Relaxed structures from a DFT study of interstitial Ge at the 30° Shockley partial in Ge (Fd-3m)

They can include metastable forms and reference structures, such as a clean host or a free molecule. Learned potentials proposed many of the starting structures, and made any amorphous part.

The defect in the perfect supercell (Ge577), relaxed in r2SCAN:
577
Lattice="20.8635 -19.6703 0 20.8635 19.6703 0 0 0 16.0607" pbc="T T T"
Ge 20.866 -17.203 0.002
Ge 23.182 -16.391 0.002
Ge 16.227 -13.922 0.002
Ge 23.176 -13.933 0.002
Ge 18.545 -13.106 0.001
Ge 25.491 -13.119 0.002
Ge 25.478 -10.659 0.008
Ge 11.59 -10.65 0
Ge 18.543 -10.65 0.001
Ge 13.908 -9.832 0
Ge 20.86 -9.833 0.001
Ge 27.79 -9.849 0.006
Ge 13.909 -7.374 0
Ge 20.861 -7.376 0
Ge 27.797 -7.386 0.007
Ge 9.274 -6.556 0
Ge 16.227 -6.556 0
Ge 23.178 -6.557 0
Ge 30.105 -6.553 0.014
Ge 9.274 -4.098 0
Ge 16.229 -4.098 0
Ge 23.182 -4.099 0
Ge 30.132 -4.094 0.002
Ge 4.638 -3.28 0.001
Ge 11.592 -3.28 0
Ge 18.547 -3.28 0
Ge 25.5 -3.279 0
Ge 32.441 -3.247 0.015
Ge 4.636 -0.824 0.001
Ge 11.592 -0.823 0
Ge 18.548 -0.823 0
Ge 25.502 -0.82 0
Ge 32.456 -0.793 0.007
Ge 39.421 -0.799 0.001
Ge 0.01 0.009 0.002
Ge 6.954 -0.007 0.001
Ge 13.91 -0.004 0
Ge 20.865 -0.001 0
Ge 27.819 0.002 0
Ge 34.776 0.035 0.006
Ge 6.948 2.448 0.001
Ge 13.909 2.453 0
Ge 20.865 2.457 0
Ge 27.819 2.461 0
Ge 34.77 2.486 0.008
Ge 9.267 3.262 0.002
Ge 16.229 3.269 0.001
Ge 23.182 3.278 0
Ge 30.135 3.285 0
Ge 37.093 3.293 0.002
Ge 9.258 5.716 0.001
Ge 16.23 5.725 0.004
Ge 23.182 5.737 0
Ge 30.135 5.743 0
Ge 11.577 6.535 0.002
Ge 18.546 6.553 0.002
Ge 25.5 6.558 0
Ge 32.453 6.564 0.001
Ge 18.548 9.012 0.008
Ge 25.501 9.016 0
Ge 13.897 9.751 0.021
Ge 20.866 9.835 0.002
Ge 27.818 9.837 0
Ge 20.874 12.294 0.005
Ge 27.821 12.295 0
Ge 23.19 13.114 0.001
Ge 16.302 13.152 0.021
Ge 23.184 15.572 0
Ge 18.56 16.412 0.003
Ge 14.005 12.225 0.161
Ge 19.704 -16.388 2.009
Ge 19.701 -13.93 2.009
Ge 26.654 -13.937 2.009
Ge 15.066 -13.105 2.009
Ge 22.017 -13.113 2.01
Ge 22.011 -10.656 2.011
Ge 28.965 -10.661 2.008
Ge 15.066 -10.649 2.009
Ge 10.431 -9.831 2.007
Ge 17.384 -9.831 2.008
Ge 24.325 -9.837 2.014
Ge 10.434 -7.374 2.006
Ge 17.385 -7.374 2.008
Ge 24.328 -7.378 2.012
Ge 31.276 -7.389 2.007
Ge 12.751 -6.555 2.007
Ge 19.703 -6.557 2.007
Ge 26.644 -6.562 2.013
Ge 33.581 -6.533 2.04
Ge 5.798 -4.098 2.008
Ge 12.752 -4.098 2.007
Ge 19.706 -4.1 2.007
Ge 26.657 -4.101 2.008
Ge 33.619 -4.075 2.007
Ge 8.116 -3.28 2.008
Ge 15.069 -3.28 2.007
Ge 22.023 -3.279 2.007
Ge 28.974 -3.275 2.01
Ge 35.943 -3.264 2.009
Ge 1.165 -0.816 2.009
Ge 8.115 -0.823 2.008
Ge 15.07 -0.822 2.007
Ge 22.025 -0.821 2.007
Ge 28.98 -0.815 2.008
Ge 35.933 -0.804 2.008
Ge 3.481 0.001 2.009
Ge 10.433 -0.006 2.009
Ge 17.389 -0.005 2.008
Ge 24.342 0 2.007
Ge 31.295 0.018 2.013
Ge 38.253 0.009 2.008
Ge 3.478 2.458 2.009
Ge 10.431 2.451 2.009
Ge 17.389 2.452 2.009
Ge 24.342 2.458 2.007
Ge 31.292 2.474 2.012
Ge 38.25 2.467 2.009
Ge 5.795 3.275 2.009
Ge 12.75 3.269 2.009
Ge 19.706 3.275 2.008
Ge 26.659 3.28 2.007
Ge 33.61 3.297 2.014
Ge 12.749 5.726 2.01
Ge 19.707 5.733 2.009
Ge 26.659 5.738 2.007
Ge 33.611 5.751 2.011
Ge 15.076 6.524 2.023
Ge 8.108 6.55 2.008
Ge 22.024 6.556 2.008
Ge 28.976 6.561 2.007
Ge 15.082 8.974 2.038
Ge 22.026 9.014 2.009
Ge 28.977 9.018 2.007
Ge 10.423 9.82 2.009
Ge 17.391 9.832 2.018
Ge 24.343 9.835 2.008
Ge 17.43 12.294 2.038
Ge 24.347 12.294 2.009
Ge 19.738 13.117 2.024
Ge 26.664 13.114 2.008
Ge 19.714 15.576 2.01
Ge 22.03 16.395 2.009
Ge 20.863 -17.21 4.016
Ge 23.181 -16.392 4.016
Ge 16.224 -13.928 4.016
Ge 23.178 -13.934 4.016
Ge 18.541 -13.111 4.016
Ge 25.496 -13.115 4.016
Ge 18.539 -10.653 4.017
Ge 25.493 -10.657 4.016
Ge 11.588 -10.648 4.016
Ge 13.906 -9.831 4.015
Ge 20.855 -9.835 4.018
Ge 27.811 -9.838 4.016
Ge 13.908 -7.374 4.015
Ge 20.857 -7.377 4.017
Ge 27.811 -7.379 4.016
Ge 9.277 -6.555 4.014
Ge 16.225 -6.556 4.015
Ge 23.172 -6.557 4.018
Ge 30.13 -6.558 4.016
Ge 9.275 -4.098 4.015
Ge 16.228 -4.099 4.015
Ge 23.18 -4.099 4.016
Ge 30.137 -4.098 4.014
Ge 37.095 -4.094 4.017
Ge 4.642 -3.277 4.016
Ge 11.593 -3.28 4.015
Ge 18.547 -3.282 4.014
Ge 25.499 -3.279 4.016
Ge 32.454 -3.271 4.017
Ge 4.64 -0.819 4.016
Ge 11.593 -0.823 4.016
Ge 18.549 -0.826 4.014
Ge 25.501 -0.82 4.015
Ge 32.454 -0.811 4.017
Ge 39.411 -0.816 4.015
Ge 0.002 0.002 4.016
Ge 6.957 -0.001 4.016
Ge 13.911 -0.005 4.016
Ge 20.866 -0.003 4.015
Ge 27.819 0.003 4.016
Ge 34.772 0.009 4.017
Ge 6.956 2.457 4.016
Ge 13.911 2.452 4.016
Ge 20.866 2.455 4.015
Ge 27.818 2.461 4.016
Ge 34.77 2.467 4.017
Ge 9.274 3.275 4.016
Ge 16.233 3.261 4.022
Ge 23.183 3.277 4.015
Ge 30.133 3.289 4.018
Ge 37.089 3.284 4.016
Ge 9.272 5.734 4.015
Ge 16.236 5.715 4.027
Ge 23.184 5.735 4.015
Ge 30.133 5.745 4.017
Ge 11.591 6.551 4.016
Ge 18.549 6.55 4.018
Ge 25.501 6.557 4.015
Ge 32.45 6.567 4.018
Ge 11.59 9.01 4.017
Ge 18.553 9.01 4.019
Ge 25.503 9.015 4.015
Ge 13.909 9.828 4.018
Ge 20.871 9.834 4.018
Ge 27.819 9.838 4.014
Ge 13.915 12.29 4.018
Ge 20.887 12.294 4.027
Ge 27.825 12.295 4.013
Ge 16.235 13.116 4.018
Ge 23.199 13.115 4.022
Ge 23.189 15.574 4.017
Ge 18.55 16.395 4.016
Ge 19.703 -16.39 6.023
Ge 19.701 -13.932 6.023
Ge 26.657 -13.935 6.023
Ge 15.064 -13.109 6.023
Ge 22.019 -13.113 6.023
Ge 15.063 -10.651 6.023
Ge 22.017 -10.655 6.023
Ge 28.973 -10.658 6.023
Ge 10.43 -9.829 6.023
Ge 17.38 -9.833 6.023
Ge 24.334 -9.836 6.023
Ge 10.433 -7.373 6.023
Ge 17.381 -7.375 6.023
Ge 24.335 -7.378 6.023
Ge 31.294 -7.379 6.023
Ge 12.75 -6.555 6.023
Ge 19.698 -6.557 6.023
Ge 26.653 -6.558 6.023
Ge 33.614 -6.557 6.023
Ge 5.802 -4.097 6.023
Ge 12.752 -4.099 6.023
Ge 19.704 -4.1 6.023
Ge 26.659 -4.099 6.023
Ge 33.616 -4.095 6.023
Ge 8.118 -3.277 6.023
Ge 15.069 -3.281 6.023
Ge 22.022 -3.279 6.023
Ge 28.978 -3.279 6.023
Ge 35.933 -3.273 6.023
Ge 1.161 -0.818 6.023
Ge 8.117 -0.82 6.023
Ge 15.071 -0.824 6.023
Ge 22.024 -0.821 6.023
Ge 28.978 -0.819 6.023
Ge 35.932 -0.814 6.023
Ge 3.479 0.001 6.023
Ge 10.435 -0.002 6.023
Ge 17.392 -0.014 6.023
Ge 24.342 -0.001 6.023
Ge 31.294 0.007 6.023
Ge 38.251 0.004 6.023
Ge 17.395 2.44 6.023
Ge 3.478 2.459 6.023
Ge 10.434 2.456 6.023
Ge 24.342 2.458 6.023
Ge 31.293 2.466 6.023
Ge 38.249 2.462 6.023
Ge 5.795 3.277 6.023
Ge 12.752 3.274 6.023
Ge 19.708 3.272 6.023
Ge 26.658 3.28 6.023
Ge 33.611 3.286 6.023
Ge 12.751 5.732 6.023
Ge 19.71 5.73 6.023
Ge 26.659 5.739 6.023
Ge 33.61 5.744 6.023
Ge 8.112 6.554 6.023
Ge 15.069 6.552 6.023
Ge 22.026 6.554 6.023
Ge 28.974 6.564 6.023
Ge 15.07 9.013 6.023
Ge 22.031 9.013 6.023
Ge 28.976 9.021 6.023
Ge 10.429 9.832 6.023
Ge 17.39 9.833 6.023
Ge 24.348 9.835 6.023
Ge 17.389 12.293 6.023
Ge 24.361 12.293 6.023
Ge 19.709 13.115 6.023
Ge 26.673 13.115 6.023
Ge 19.709 15.574 6.023
Ge 22.027 16.393 6.023
Ge 20.863 -17.21 8.03
Ge 23.181 -16.392 8.03
Ge 16.224 -13.928 8.029
Ge 23.178 -13.934 8.03
Ge 18.541 -13.111 8.029
Ge 25.496 -13.115 8.03
Ge 18.539 -10.653 8.029
Ge 25.493 -10.657 8.029
Ge 11.588 -10.648 8.03
Ge 13.906 -9.831 8.03
Ge 20.855 -9.835 8.028
Ge 27.811 -9.838 8.029
Ge 13.908 -7.374 8.031
Ge 20.857 -7.377 8.028
Ge 27.811 -7.379 8.029
Ge 9.277 -6.555 8.032
Ge 16.225 -6.556 8.031
Ge 23.172 -6.557 8.027
Ge 30.13 -6.558 8.029
Ge 9.275 -4.098 8.031
Ge 16.228 -4.099 8.031
Ge 23.18 -4.099 8.03
Ge 30.137 -4.098 8.032
Ge 37.095 -4.094 8.029
Ge 4.642 -3.277 8.03
Ge 11.593 -3.28 8.03
Ge 18.547 -3.282 8.032
Ge 25.499 -3.279 8.03
Ge 32.454 -3.271 8.029
Ge 4.64 -0.819 8.029
Ge 11.593 -0.823 8.03
Ge 18.549 -0.826 8.032
Ge 25.501 -0.82 8.031
Ge 32.454 -0.811 8.029
Ge 39.411 -0.816 8.03
Ge 0.002 0.002 8.03
Ge 6.957 -0.001 8.03
Ge 13.911 -0.005 8.03
Ge 20.866 -0.003 8.031
Ge 27.819 0.002 8.03
Ge 34.772 0.009 8.029
Ge 6.956 2.457 8.03
Ge 13.911 2.451 8.029
Ge 20.867 2.455 8.031
Ge 27.818 2.461 8.03
Ge 34.77 2.467 8.029
Ge 9.274 3.275 8.03
Ge 16.233 3.261 8.024
Ge 23.183 3.277 8.031
Ge 30.133 3.289 8.028
Ge 37.089 3.284 8.029
Ge 9.272 5.734 8.03
Ge 16.235 5.715 8.019
Ge 23.184 5.735 8.031
Ge 30.133 5.745 8.029
Ge 11.591 6.551 8.03
Ge 18.549 6.55 8.028
Ge 25.501 6.557 8.031
Ge 32.45 6.566 8.028
Ge 11.59 9.01 8.029
Ge 18.553 9.01 8.027
Ge 25.503 9.015 8.031
Ge 13.91 9.828 8.027
Ge 20.87 9.834 8.028
Ge 27.82 9.838 8.031
Ge 13.915 12.29 8.027
Ge 20.887 12.294 8.019
Ge 27.825 12.295 8.032
Ge 16.235 13.116 8.027
Ge 23.199 13.115 8.024
Ge 23.189 15.574 8.029
Ge 18.55 16.395 8.03
Ge 19.704 -16.388 10.037
Ge 19.701 -13.93 10.036
Ge 26.654 -13.937 10.037
Ge 15.066 -13.105 10.036
Ge 22.017 -13.113 10.036
Ge 22.011 -10.656 10.034
Ge 28.965 -10.661 10.037
Ge 15.066 -10.649 10.037
Ge 10.431 -9.831 10.039
Ge 17.384 -9.831 10.037
Ge 24.325 -9.837 10.032
Ge 10.434 -7.374 10.039
Ge 17.385 -7.374 10.038
Ge 24.328 -7.378 10.033
Ge 31.276 -7.389 10.038
Ge 12.751 -6.555 10.039
Ge 19.703 -6.557 10.038
Ge 26.643 -6.562 10.033
Ge 33.581 -6.533 10.005
Ge 5.798 -4.099 10.038
Ge 12.752 -4.098 10.038
Ge 19.706 -4.1 10.039
Ge 26.657 -4.101 10.037
Ge 33.619 -4.075 10.038
Ge 8.115 -3.28 10.038
Ge 15.069 -3.28 10.038
Ge 22.023 -3.279 10.038
Ge 28.974 -3.275 10.036
Ge 35.943 -3.264 10.036
Ge 1.165 -0.816 10.036
Ge 8.115 -0.823 10.037
Ge 15.07 -0.822 10.038
Ge 22.025 -0.821 10.039
Ge 28.98 -0.815 10.037
Ge 35.933 -0.805 10.037
Ge 3.481 0.001 10.037
Ge 10.433 -0.006 10.037
Ge 17.389 -0.005 10.038
Ge 24.342 -0.001 10.039
Ge 31.295 0.019 10.033
Ge 38.253 0.009 10.037
Ge 3.478 2.458 10.037
Ge 10.431 2.451 10.037
Ge 17.389 2.452 10.037
Ge 24.342 2.458 10.039
Ge 31.292 2.474 10.034
Ge 38.25 2.467 10.037
Ge 5.795 3.275 10.037
Ge 12.75 3.269 10.037
Ge 19.706 3.275 10.038
Ge 26.659 3.28 10.038
Ge 33.61 3.297 10.032
Ge 12.749 5.726 10.036
Ge 19.707 5.733 10.037
Ge 26.66 5.738 10.039
Ge 33.611 5.751 10.034
Ge 15.076 6.524 10.023
Ge 8.108 6.55 10.037
Ge 22.024 6.556 10.038
Ge 28.976 6.561 10.038
Ge 15.082 8.975 10.009
Ge 22.026 9.014 10.037
Ge 28.977 9.018 10.039
Ge 10.423 9.819 10.036
Ge 17.39 9.832 10.028
Ge 24.343 9.835 10.037
Ge 17.429 12.294 10.009
Ge 24.347 12.294 10.037
Ge 19.737 13.117 10.022
Ge 26.663 13.114 10.038
Ge 19.714 15.577 10.036
Ge 22.03 16.395 10.037
Ge 14.004 12.226 11.884
Ge 20.866 -17.203 12.044
Ge 23.182 -16.391 12.044
Ge 16.227 -13.922 12.043
Ge 23.176 -13.933 12.043
Ge 18.545 -13.106 12.044
Ge 25.492 -13.119 12.043
Ge 25.478 -10.659 12.038
Ge 11.59 -10.65 12.046
Ge 18.543 -10.65 12.044
Ge 13.908 -9.832 12.046
Ge 20.86 -9.833 12.045
Ge 27.791 -9.848 12.04
Ge 13.909 -7.374 12.046
Ge 20.861 -7.376 12.045
Ge 27.797 -7.385 12.039
Ge 9.274 -6.556 12.046
Ge 16.227 -6.556 12.046
Ge 23.178 -6.557 12.045
Ge 30.105 -6.553 12.031
Ge 9.274 -4.098 12.046
Ge 16.229 -4.098 12.046
Ge 23.182 -4.099 12.046
Ge 30.132 -4.094 12.043
Ge 4.638 -3.281 12.045
Ge 11.592 -3.28 12.046
Ge 18.547 -3.28 12.046
Ge 25.5 -3.279 12.045
Ge 32.441 -3.247 12.03
Ge 4.636 -0.824 12.045
Ge 11.592 -0.823 12.045
Ge 18.548 -0.823 12.046
Ge 25.502 -0.82 12.046
Ge 32.456 -0.793 12.039
Ge 39.421 -0.799 12.045
Ge 0.01 0.009 12.044
Ge 6.954 -0.007 12.045
Ge 13.91 -0.004 12.046
Ge 20.865 -0.001 12.046
Ge 27.82 0.002 12.046
Ge 34.776 0.035 12.04
Ge 6.948 2.448 12.045
Ge 13.909 2.453 12.046
Ge 20.865 2.457 12.046
Ge 27.819 2.461 12.046
Ge 34.77 2.485 12.038
Ge 9.267 3.262 12.044
Ge 16.229 3.269 12.045
Ge 23.183 3.278 12.046
Ge 30.135 3.285 12.045
Ge 37.093 3.293 12.044
Ge 9.258 5.716 12.045
Ge 16.23 5.725 12.041
Ge 23.182 5.737 12.046
Ge 30.135 5.743 12.046
Ge 11.577 6.534 12.043
Ge 18.546 6.553 12.044
Ge 25.5 6.558 12.046
Ge 32.453 6.564 12.045
Ge 18.548 9.012 12.037
Ge 25.501 9.016 12.046
Ge 13.896 9.752 12.026
Ge 20.866 9.835 12.044
Ge 27.818 9.837 12.046
Ge 20.874 12.294 12.041
Ge 27.821 12.295 12.046
Ge 23.189 13.114 12.044
Ge 16.301 13.153 12.026
Ge 23.184 15.572 12.045
Ge 18.56 16.412 12.043
Ge 37.098 -4.041 12.062
Ge 11.541 8.989 12.062
Ge 19.724 -16.362 14.053
Ge 26.623 -13.974 14.053
Ge 19.713 -13.911 14.053
Ge 15.067 -13.107 14.053
Ge 22.028 -13.102 14.053
Ge 28.873 -10.745 14.053
Ge 15.067 -10.65 14.053
Ge 22.021 -10.648 14.053
Ge 31.145 -9.9 14.053
Ge 10.431 -9.831 14.053
Ge 17.384 -9.832 14.053
Ge 24.336 -9.832 14.053
Ge 10.433 -7.374 14.053
Ge 17.386 -7.375 14.053
Ge 24.338 -7.375 14.053
Ge 31.165 -7.421 14.053
Ge 12.75 -6.556 14.053
Ge 19.703 -6.557 14.053
Ge 26.654 -6.558 14.053
Ge 35.002 -5.96 14.053
Ge 5.797 -4.099 14.053
Ge 12.751 -4.098 14.053
Ge 19.706 -4.099 14.053
Ge 26.659 -4.099 14.053
Ge 33.611 -3.956 14.053
Ge 8.115 -3.28 14.053
Ge 15.069 -3.28 14.053
Ge 22.023 -3.279 14.053
Ge 28.976 -3.275 14.053
Ge 35.945 -3.11 14.054
Ge 1.157 -0.824 14.053
Ge 8.114 -0.822 14.053
Ge 15.07 -0.822 14.053
Ge 22.025 -0.821 14.053
Ge 28.98 -0.816 14.053
Ge 35.981 -0.687 14.053
Ge 3.472 -0.012 14.053
Ge 10.433 -0.004 14.053
Ge 17.388 -0.005 14.053
Ge 24.343 0 14.053
Ge 31.296 0.01 14.053
Ge 38.297 0.067 14.053
Ge 3.463 2.442 14.053
Ge 10.431 2.452 14.053
Ge 17.389 2.452 14.053
Ge 24.342 2.458 14.053
Ge 31.295 2.468 14.053
Ge 38.275 2.509 14.053
Ge 5.776 3.248 14.053
Ge 12.75 3.273 14.053
Ge 19.705 3.277 14.053
Ge 26.659 3.28 14.053
Ge 33.613 3.29 14.053
Ge 12.746 5.73 14.053
Ge 19.705 5.736 14.053
Ge 26.659 5.739 14.053
Ge 33.612 5.747 14.053
Ge 8.069 6.49 14.053
Ge 15.072 6.539 14.053
Ge 22.023 6.556 14.053
Ge 28.976 6.561 14.053
Ge 15.081 8.995 14.053
Ge 22.023 9.015 14.053
Ge 28.977 9.019 14.053
Ge 17.398 9.825 14.053
Ge 24.341 9.835 14.053
Ge 12.656 11.617 14.053
Ge 17.407 12.285 14.053
Ge 24.346 12.294 14.053
Ge 19.72 13.112 14.053
Ge 26.662 13.114 14.053
Ge 19.706 15.574 14.053
Ge 22.023 16.389 14.053
Ge 37.098 -4.042 16.044
Ge 11.542 8.989 16.044
